Relaxed crystal structures

Mg2ScS3 (P-3m1), relaxed in r2SCAN+rVV10:
{"group": "P-3m1", "cell": {"a": 3.642, "c": 9.141}, "sites": [["Sc", "1a", 0, 0, 0], ["Mg", "2d", "1/3", "2/3", 0.3355], ["S", "2d", "1/3", "2/3", 0.8278], ["S", "1b", 0, 0, 0.5]]}

Ca2YS3 (P-3m1), relaxed in r2SCAN+rVV10:
{"group": "P-3m1", "cell": {"a": 3.946, "c": 9.776}, "sites": [["Y", "1a", 0, 0, 0], ["Ca", "2d", "1/3", "2/3", 0.333], ["S", "2d", "1/3", "2/3", 0.8373], ["S", "1b", 0, 0, 0.5]]}

Ca2InS3 (P-3m1), relaxed in r2SCAN+rVV10:
{"group": "P-3m1", "cell": {"a": 3.99, "c": 9.942}, "sites": [["In", "1a", 0, 0, 0], ["Ca", "2d", "1/3", "2/3", 0.3351], ["S", "2d", "1/3", "2/3", 0.8306], ["S", "1b", 0, 0, 0.5]]}

Mg2ZrS3 (P-3m1), relaxed in r2SCAN+rVV10:
{"group": "P-3m1", "cell": {"a": 3.56, "c": 9.521}, "sites": [["Zr", "1a", 0, 0, 0], ["Mg", "2d", "1/3", "2/3", 0.3406], ["S", "2d", "1/3", "2/3", 0.8202], ["S", "1b", 0, 0, 0.5]]}

LuMg2S3 (P-3m1), relaxed in r2SCAN+rVV10:
{"group": "P-3m1", "cell": {"a": 3.668, "c": 9.289}, "sites": [["Lu", "1a", 0, 0, 0], ["Mg", "2d", "1/3", "2/3", 0.3388], ["S", "2d", "1/3", "2/3", 0.8213], ["S", "1b", 0, 0, 0.5]]}

LuMg2S3 (P-3m1), relaxed in r2SCAN:
{"group": "P-3m1", "cell": {"a": 3.68, "c": 9.32}, "sites": [["Lu", "1a", 0, 0, 0], ["Mg", "2d", "1/3", "2/3", 0.3389], ["S", "2d", "1/3", "2/3", 0.8214], ["S", "1b", 0, 0, 0.5]]}

ErMg2S3 (P-3m1), relaxed in r2SCAN:
{"group": "P-3m1", "cell": {"a": 3.7, "c": 9.369}, "sites": [["Er", "1a", 0, 0, 0], ["Mg", "2d", "1/3", "2/3", 0.34], ["S", "2d", "1/3", "2/3", 0.8179], ["S", "1b", 0, 0, 0.5]]}

ErMg2SeS2 (P-3m1), relaxed in r2SCAN:
{"group": "P-3m1", "cell": {"a": 3.764, "c": 9.491}, "sites": [["Er", "1a", 0, 0, 0], ["Mg", "2d", "1/3", "2/3", 0.331], ["S", "2d", "1/3", "2/3", 0.8231], ["Se", "1b", 0, 0, 0.5]]}

DyMg2S3 (P-3m1), relaxed in r2SCAN+rVV10:
{"group": "P-3m1", "cell": {"a": 3.704, "c": 9.388}, "sites": [["Dy", "1a", 0, 0, 0], ["Mg", "2d", "1/3", "2/3", 0.3411], ["S", "2d", "1/3", "2/3", 0.815], ["S", "1b", 0, 0, 0.5]]}

ZrNbS4 (P-3m1), relaxed in r2SCAN+rVV10:
{"group": "P-3m1", "cell": {"a": 3.539, "c": 11.727}, "sites": [["Nb", "1a", 0, 0, 0], ["Zr", "1b", 0, 0, 0.5], ["S", "2d", "1/3", "2/3", 0.124], ["S", "2d", "1/3", "2/3", 0.6284]]}

HoMg2S3 (P-3m1), relaxed in r2SCAN+rVV10:
{"group": "P-3m1", "cell": {"a": 3.696, "c": 9.362}, "sites": [["Ho", "1a", 0, 0, 0], ["Mg", "2d", "1/3", "2/3", 0.3406], ["S", "2d", "1/3", "2/3", 0.8165], ["S", "1b", 0, 0, 0.5]]}

Mg2ScS3 (P-3m1), relaxed in r2SCAN+rVV10:
{"group": "P-3m1", "cell": {"a": 3.668, "c": 18.043}, "sites": [["S", "1a", 0, 0, 0], ["Sc", "2d", "1/3", "2/3", 0.0769], ["S", "2d", "1/3", "2/3", 0.8317], ["Mg", "2c", 0, 0, 0.2509], ["S", "2d", "1/3", "2/3", 0.3339], ["Mg", "2d", "1/3", "2/3", 0.583], ["S", "1b", 0, 0, 0.5]]}

Mg2ScS3 (P63/mmc), relaxed in r2SCAN+rVV10:
{"group": "P6_3/mmc", "cell": {"a": 3.66, "c": 36.447}, "sites": [["S", "2a", 0, 0, 0], ["Mg", "4f", "1/3", "2/3", 0.0411], ["S", "4f", "1/3", "2/3", 0.5824], ["Mg", "4e", 0, 0, 0.1234], ["S", "4f", "1/3", "2/3", 0.1642], ["Sc", "4f", "1/3", "2/3", 0.7081], ["S", "2b", 0, 0, 0.25]]}
